Relaxed structures: Fm-3m SrTe(100) on F-43m SiC(100)

4 cells of SrTe(100) on 10 of SiC(100), with [01-1] along [02-1]; the film is strained by +3.0% and +3.0% in the plane and −0.8% along its normal. The learned potential PET-MAD placed the film on the substrate, for up to three pairs of terminations. DFT then relaxed up to 6 Å on each side of the interface, with the rest of the substrate held and the rest of the film rigid, and the same atoms of each slab alone.

The interface (90 C, 90 Si, 24 Sr and 24 Te atoms), relaxed in r2SCAN+rVV10:
228
Lattice="-3.0762 9.2285 0 -9.2285 -3.0762 0 0 0 51.2" pbc="T T F"
C -4.616 0.035 6.533
C -7.692 3.111 6.533
C -1.539 3.111 6.533
C -10.768 6.187 6.533
C -4.616 6.187 6.533
Si -9.495 0.005 7.69
Si -5.89 0.003 7.692
Si -3.343 0.005 7.69
Si -8.966 3.08 7.692
Si -6.419 3.081 7.69
Si -2.813 3.08 7.692
Si -12.042 6.156 7.692
Si -9.495 6.157 7.69
Si -5.89 6.156 7.692
Si -3.343 6.157 7.69
C -9.232 -1.535 8.741
C -6.149 -1.536 8.741
C -9.225 1.54 8.741
C -6.156 1.541 8.741
C -3.073 1.54 8.741
C -9.232 4.617 8.741
C -6.149 4.617 8.741
C -3.08 4.617 8.741
C -6.156 7.693 8.741
C -3.073 7.693 8.741
Si -7.69 -1.525 9.839
Si -7.69 1.529 9.841
Si -1.538 1.529 9.841
Si -10.766 1.551 9.839
Si -4.614 1.551 9.839
Si -10.766 4.606 9.841
Si -7.69 4.627 9.839
Si -4.614 4.605 9.841
Si -7.69 7.682 9.841
Si -4.614 7.704 9.839
C -7.69 0.002 10.919
C -4.616 0.002 10.914
C -1.538 0.002 10.919
C -10.767 3.078 10.919
C -7.692 3.078 10.914
C -4.614 3.078 10.919
C -1.54 3.078 10.914
C -10.768 6.154 10.914
C -7.69 6.154 10.919
C -4.616 6.154 10.914
Si -9.23 0 12.01
Si -6.152 0 12.011
Si -3.078 0 12.01
Si 0 0 12.011
Si -9.228 3.077 12.011
Si -6.154 3.076 12.01
Si -3.076 3.077 12.011
Si -9.23 6.153 12.01
Si -6.152 6.153 12.011
Si -3.078 6.153 12.01
C -9.229 -1.538 13.089
C -6.152 -1.538 13.089
C -9.229 1.538 13.089
C -6.152 1.538 13.089
C -3.076 1.538 13.089
C -9.229 4.614 13.089
C -6.152 4.614 13.089
C -3.076 4.614 13.089
C -6.152 7.69 13.089
C -3.076 7.69 13.089
Si -7.69 -1.538 14.177
Si -4.614 -1.538 14.177
Si -7.69 1.538 14.177
Si -4.614 1.538 14.177
Si -1.538 1.538 14.177
Si -10.767 4.614 14.177
Si -7.69 4.614 14.177
Si -4.614 4.614 14.177
Si -1.538 4.614 14.177
Si -4.614 7.69 14.177
C -7.69 0 15.264
C -4.614 0 15.264
C -1.538 0 15.264
C -10.767 3.076 15.264
C -7.69 3.076 15.264
C -4.614 3.076 15.264
C -1.538 3.076 15.264
C -10.767 6.152 15.264
C -7.69 6.152 15.264
C -4.614 6.152 15.264
Si -9.229 0 16.352
Si -6.152 0 16.352
Si -3.076 0 16.352
Si 0 0 16.352
Si -9.229 3.076 16.352
Si -6.152 3.076 16.352
Si -3.076 3.076 16.352
Si -9.229 6.152 16.352
Si -6.152 6.152 16.352
Si -3.076 6.152 16.352
C -9.229 -1.538 17.439
C -6.152 -1.538 17.439
C -9.229 1.538 17.439
C -6.152 1.538 17.439
C -3.076 1.538 17.439
C -9.229 4.614 17.439
C -6.152 4.614 17.439
C -3.076 4.614 17.439
C -6.152 7.69 17.439
C -3.076 7.69 17.439
Si -7.69 -1.538 18.527
Si -4.614 -1.538 18.527
Si -7.69 1.538 18.527
Si -4.614 1.538 18.527
Si -1.538 1.538 18.527
Si -10.767 4.614 18.527
Si -7.69 4.614 18.527
Si -4.614 4.614 18.527
Si -1.538 4.614 18.527
Si -4.614 7.69 18.527
C -7.69 0 19.615
C -4.614 0 19.615
C -1.538 0 19.615
C -10.767 3.076 19.615
C -7.69 3.076 19.615
C -4.614 3.076 19.615
C -1.538 3.076 19.615
C -10.767 6.152 19.615
C -7.69 6.152 19.615
C -4.614 6.152 19.615
Si -9.226 -0.01 20.706
Si -6.146 0.002 20.7
Si -3.082 0 20.716
Si -9.229 3.074 20.693
Si -6.146 3.09 20.695
Si -3.078 3.068 20.703
Si -3.082 6.148 20.7
Si -9.23 6.155 20.7
Si -6.155 6.166 20.714
Si -3.076 9.224 20.708
C -9.218 -1.55 21.809
C -6.147 -1.535 21.791
C -9.227 1.534 21.774
C -3.074 1.536 21.811
C -6.124 1.552 21.767
C -9.236 4.613 21.769
C -6.148 4.627 21.793
C -3.084 4.604 21.779
C -6.17 7.703 21.833
C -3.092 7.681 21.79
Si -7.662 1.574 22.822
Si -7.665 -1.557 22.893
Si -4.652 -1.523 22.931
Si -1.525 1.524 22.898
Si -4.619 1.572 22.898
Si -10.77 4.573 22.858
Si -7.707 4.63 22.856
Si -4.604 4.625 22.884
Si -1.549 4.594 22.856
Si -4.62 7.694 22.906
C -7.65 0.04 23.9
C -10.769 3.022 23.937
C -7.681 3.095 23.898
C -10.744 6.089 23.945
C -4.653 0.046 24.034
C -1.539 -0.002 24.023
C -4.612 3.108 24.011
C -1.53 3.056 23.953
C -7.726 6.162 24.005
C -4.612 6.154 23.982
Si -9.172 0.15 24.968
Si -9.2 2.948 25.028
Si -3.093 0.004 25.108
Si -6.224 0.326 25.051
Si -3.042 3.087 25.076
Si -6.205 3.291 25.061
Si -9.26 5.77 25.075
Si -12.259 6.137 25.054
Si -6.154 6.13 25.054
Si -3.057 6.152 25.053
C -8.993 -1.491 26.055
C -6.207 1.808 26.187
C -9.16 4.363 26.197
C -2.808 4.585 26.218
C -6.368 7.692 26.232
Te -6.93 -1.58 26.764
Sr -1.079 2.832 27.836
Sr -11.123 3.683 27.759
Sr -7.201 5.264 27.771
Sr -4.555 0.735 27.904
Te -7.564 1.841 27.919
Te -4.95 8.122 27.918
Te -4.068 4.169 28.003
Te -9.694 -0.769 31.109
Sr -7.996 2.246 31.131
Te -11.102 3.88 31.128
Te -4.958 0.718 31.22
Sr -3.547 3.912 31.206
Te -6.714 5.376 31.164
Sr -9.715 6.978 31.244
Sr -5.051 8.374 31.153
Sr -9.667 -0.778 34.472
Sr -5.052 0.76 34.472
Te -8.129 2.298 34.472
Sr -11.205 3.836 34.472
Te -3.514 3.836 34.472
Sr -6.59 5.374 34.472
Te -9.667 6.912 34.472
Te -5.052 8.45 34.472
Te -9.667 -0.778 37.786
Te -5.052 0.76 37.786
Sr -8.129 2.298 37.786
Te -11.205 3.836 37.786
Sr -3.514 3.836 37.786
Te -6.59 5.374 37.786
Sr -9.667 6.912 37.786
Sr -5.052 8.45 37.786
Sr -9.657 -0.776 41.109
Sr -5.042 0.762 41.109
Te -8.126 2.297 41.07
Sr -11.195 3.838 41.109
Te -3.512 3.835 41.07
Sr -6.58 5.376 41.109
Te -9.664 6.911 41.07
Te -5.05 8.449 41.07
Sr -8.122 2.294 44.299
Sr -3.507 3.832 44.299
Sr -9.66 6.908 44.299
Sr -5.045 8.447 44.299
Te -9.662 -0.782 44.422
Te -5.048 0.756 44.422
Te -11.2 3.832 44.422
Te -6.586 5.37 44.422

The strained slab of Fm-3m SrTe(100) alone (24 Sr and 24 Te atoms), relaxed in r2SCAN+rVV10:
48
Lattice="-3.0762 9.2285 0 -9.2285 -3.0762 0 0 0 30.24" pbc="T T F"
Te -8.468 2.221 6.828
Te -3.854 3.759 6.828
Te -10.006 6.835 6.828
Te -5.392 8.373 6.828
Sr -5.39 0.682 6.95
Sr -0.776 2.22 6.95
Sr -6.928 5.296 6.95
Sr -2.314 6.834 6.95
Sr -8.469 2.223 10.139
Sr -3.855 3.761 10.139
Sr -10.007 6.837 10.139
Sr -5.393 8.375 10.139
Te -5.395 0.685 10.179
Te -0.781 2.223 10.179
Te -6.933 5.299 10.179
Te -2.319 6.837 10.179
Sr -5.396 0.687 13.462
Te -8.473 2.225 13.462
Sr -0.782 2.225 13.462
Te -3.858 3.763 13.462
Sr -6.934 5.301 13.462
Te -10.01 6.839 13.462
Sr -2.32 6.839 13.462
Te -5.396 8.377 13.462
Te -5.396 0.687 16.776
Sr -8.473 2.225 16.776
Te -0.782 2.225 16.776
Sr -3.858 3.763 16.776
Te -6.934 5.301 16.776
Sr -10.01 6.839 16.776
Te -2.32 6.839 16.776
Sr -5.396 8.377 16.776
Sr -5.386 0.689 20.1
Te -8.47 2.224 20.06
Sr -0.772 2.227 20.1
Te -3.856 3.762 20.06
Sr -6.924 5.303 20.1
Te -10.008 6.838 20.06
Sr -2.31 6.841 20.1
Te -5.394 8.376 20.06
Sr -8.466 2.221 23.29
Sr -3.851 3.759 23.29
Sr -10.004 6.835 23.29
Sr -5.389 8.373 23.29
Te -5.392 0.683 23.413
Te -0.778 2.221 23.413
Te -6.93 5.297 23.413
Te -2.316 6.835 23.413

The interface (90 C, 90 Si, 24 Sr and 24 Te atoms), relaxed in r2SCAN+rVV10:
228
Lattice="-3.0762 9.2285 0 -9.2285 -3.0762 0 0 0 53.76" pbc="T T F"
Si -7.7 -1.528 7.019
Si -4.624 1.548 7.019
Si -7.7 4.625 7.019
Si -1.548 4.625 7.019
Si -4.624 7.701 7.019
C -7.69 -2.406 8.658
C -7.691 -0.663 8.661
C -4.614 0.67 8.658
C -10.767 2.413 8.661
C -4.614 2.413 8.661
C -7.69 3.746 8.658
C -1.538 3.746 8.658
C -7.691 5.489 8.661
C -4.614 6.822 8.658
C -4.614 8.565 8.661
Si -9.229 -3.072 9.598
Si -9.23 0.002 9.599
Si -6.152 0.005 9.598
Si -3.078 0.002 9.599
Si -9.229 3.081 9.598
Si -6.154 3.078 9.599
Si -3.076 3.081 9.598
Si -9.23 6.155 9.599
Si -6.152 6.157 9.598
Si -3.078 6.155 9.599
C -9.31 -1.535 10.704
C -6.07 -1.535 10.703
C -9.147 1.541 10.703
C -6.234 1.541 10.704
C -2.994 1.541 10.703
C -9.31 4.617 10.704
C -6.07 4.617 10.703
C -3.158 4.617 10.704
C -6.234 7.693 10.704
C -2.994 7.693 10.703
Si -7.691 -1.536 11.765
Si -4.615 -1.536 11.835
Si -7.691 1.54 11.835
Si -4.615 1.541 11.765
Si -1.538 1.54 11.835
Si -10.767 4.616 11.835
Si -7.691 4.617 11.765
Si -4.615 4.616 11.835
Si -1.539 4.617 11.765
Si -4.615 7.693 11.765
C -7.691 -0.013 12.885
C -4.615 0.017 12.885
C -1.538 -0.013 12.885
C -10.767 3.063 12.885
C -7.691 3.093 12.885
C -4.615 3.063 12.885
C -1.538 3.093 12.885
C -7.691 6.139 12.885
C -10.767 6.169 12.885
C -4.615 6.169 12.885
Si -9.229 0 13.971
Si -6.152 0 13.971
Si -3.076 0 13.971
Si 0 0 13.971
Si -9.229 3.076 13.971
Si -6.152 3.076 13.971
Si -3.076 3.076 13.971
Si -9.229 6.152 13.971
Si -6.152 6.152 13.971
Si -3.076 6.152 13.971
C -9.229 -1.538 15.058
C -6.152 -1.538 15.058
C -9.229 1.538 15.058
C -6.152 1.538 15.058
C -3.076 1.538 15.058
C -9.229 4.614 15.058
C -6.152 4.614 15.058
C -3.076 4.614 15.058
C -6.152 7.69 15.058
C -3.076 7.69 15.058
Si -7.69 -1.538 16.146
Si -4.614 -1.538 16.146
Si -7.69 1.538 16.146
Si -4.614 1.538 16.146
Si -1.538 1.538 16.146
Si -10.767 4.614 16.146
Si -7.69 4.614 16.146
Si -4.614 4.614 16.146
Si -1.538 4.614 16.146
Si -4.614 7.69 16.146
C -7.69 0 17.233
C -4.614 0 17.233
C -1.538 0 17.233
C -10.767 3.076 17.233
C -7.69 3.076 17.233
C -4.614 3.076 17.233
C -1.538 3.076 17.233
C -10.767 6.152 17.233
C -7.69 6.152 17.233
C -4.614 6.152 17.233
Si -9.229 0 18.321
Si -6.152 0 18.321
Si -3.076 0 18.321
Si 0 0 18.321
Si -9.229 3.076 18.321
Si -6.152 3.076 18.321
Si -3.076 3.076 18.321
Si -9.229 6.152 18.321
Si -6.152 6.152 18.321
Si -3.076 6.152 18.321
C -9.229 -1.538 19.409
C -6.152 -1.538 19.409
C -9.229 1.538 19.409
C -6.152 1.538 19.409
C -3.076 1.538 19.409
C -9.229 4.614 19.409
C -6.152 4.614 19.409
C -3.076 4.614 19.409
C -6.152 7.69 19.409
C -3.076 7.69 19.409
Si -7.69 -1.538 20.496
Si -4.614 -1.538 20.496
Si -7.69 1.538 20.496
Si -4.614 1.538 20.496
Si -1.538 1.538 20.496
Si -10.767 4.614 20.496
Si -7.69 4.614 20.496
Si -4.614 4.614 20.496
Si -1.538 4.614 20.496
Si -4.614 7.69 20.496
C -7.71 0.003 21.571
C -4.596 0 21.591
C -1.556 0 21.591
C -10.78 3.071 21.574
C -7.677 3.081 21.574
C -4.62 3.069 21.592
C -1.531 3.067 21.593
C -10.747 6.15 21.572
C -7.697 6.161 21.593
C -4.608 6.159 21.593
Si -6.163 0.003 22.621
Si -9.229 3.076 22.62
Si -12.294 6.149 22.621
Si -9.227 -0.003 22.7
Si -3.076 0 22.741
Si -3.076 3.035 22.673
Si -6.155 3.089 22.696
Si -3.073 6.138 22.696
Si -9.23 6.155 22.7
Si -6.153 6.193 22.673
C -9.202 -1.616 23.741
C -6.179 -1.461 23.741
C -6.182 1.473 23.727
C -3.047 7.754 23.727
C -9.239 1.626 23.752
C -9.218 4.525 23.752
C -3.083 4.516 23.763
C -6.146 4.712 23.763
C -3.075 1.568 23.852
C -6.154 7.66 23.853
Si -7.701 1.54 24.847
Si -10.756 4.611 24.846
Si -7.69 -1.539 24.88
Si -4.7 -1.49 24.903
Si -4.699 1.501 24.884
Si -1.453 1.489 24.902
Si -7.678 4.61 24.859
Si -4.614 4.614 24.881
Si -1.551 4.617 24.859
Si -4.53 7.727 24.884
C -10.09 0.009 25.755
C -8.411 0.012 25.8
C -7.007 3.075 25.8
C -5.298 3.082 25.78
C -10.046 6.139 25.8
C -8.368 6.143 25.756
C -3.931 6.145 25.779
C -2.22 6.152 25.8
C -4.646 0.021 26.027
C -1.506 -0.021 26.026
Si -3.076 -0.003 26.849
Si -9.295 0.052 27.409
Si -6.12 2.642 27.355
Si -9.164 6.077 27.409
Si -3.107 6.577 27.355
Te -3.075 -0.022 29.458
Te -4.61 4.594 30.118
Sr -6.255 1.462 30.212
Te -9.227 3.051 30.221
Sr -1.491 3.167 30.214
Sr -7.732 6.009 30.211
Sr -2.966 7.721 30.222
Te -7.686 -1.561 30.296
Sr -4.611 4.59 33.442
Sr -7.686 -1.562 33.514
Te -6.103 1.501 33.514
Te -1.564 3.015 33.508
Sr -9.224 3.051 33.491
Te -7.658 6.164 33.507
Te -3.119 7.681 33.519
Sr -3.073 -0.024 33.571
Te -7.687 -1.562 36.819
Te -3.073 -0.024 36.819
Sr -6.149 1.514 36.819
Te -9.225 3.052 36.819
Sr -1.535 3.052 36.819
Te -4.611 4.59 36.819
Sr -7.687 6.128 36.819
Sr -3.073 7.666 36.819
Sr -7.687 -1.562 40.133
Sr -3.073 -0.024 40.133
Te -6.149 1.514 40.133
Sr -9.225 3.052 40.133
Te -1.535 3.052 40.133
Sr -4.611 4.59 40.133
Te -7.687 6.128 40.133
Te -3.073 7.666 40.133
Te -7.685 -1.564 43.417
Te -3.071 -0.026 43.417
Te -9.223 3.05 43.417
Te -4.609 4.589 43.417
Sr -6.139 1.516 43.456
Sr -1.525 3.054 43.456
Sr -7.677 6.13 43.456
Sr -3.063 7.668 43.456
Sr -7.68 -1.566 46.646
Sr -3.066 -0.028 46.646
Sr -9.218 3.048 46.646
Sr -4.604 4.586 46.646
Te -6.144 1.51 46.769
Te -1.53 3.048 46.769
Te -7.683 6.124 46.769
Te -3.068 7.662 46.769
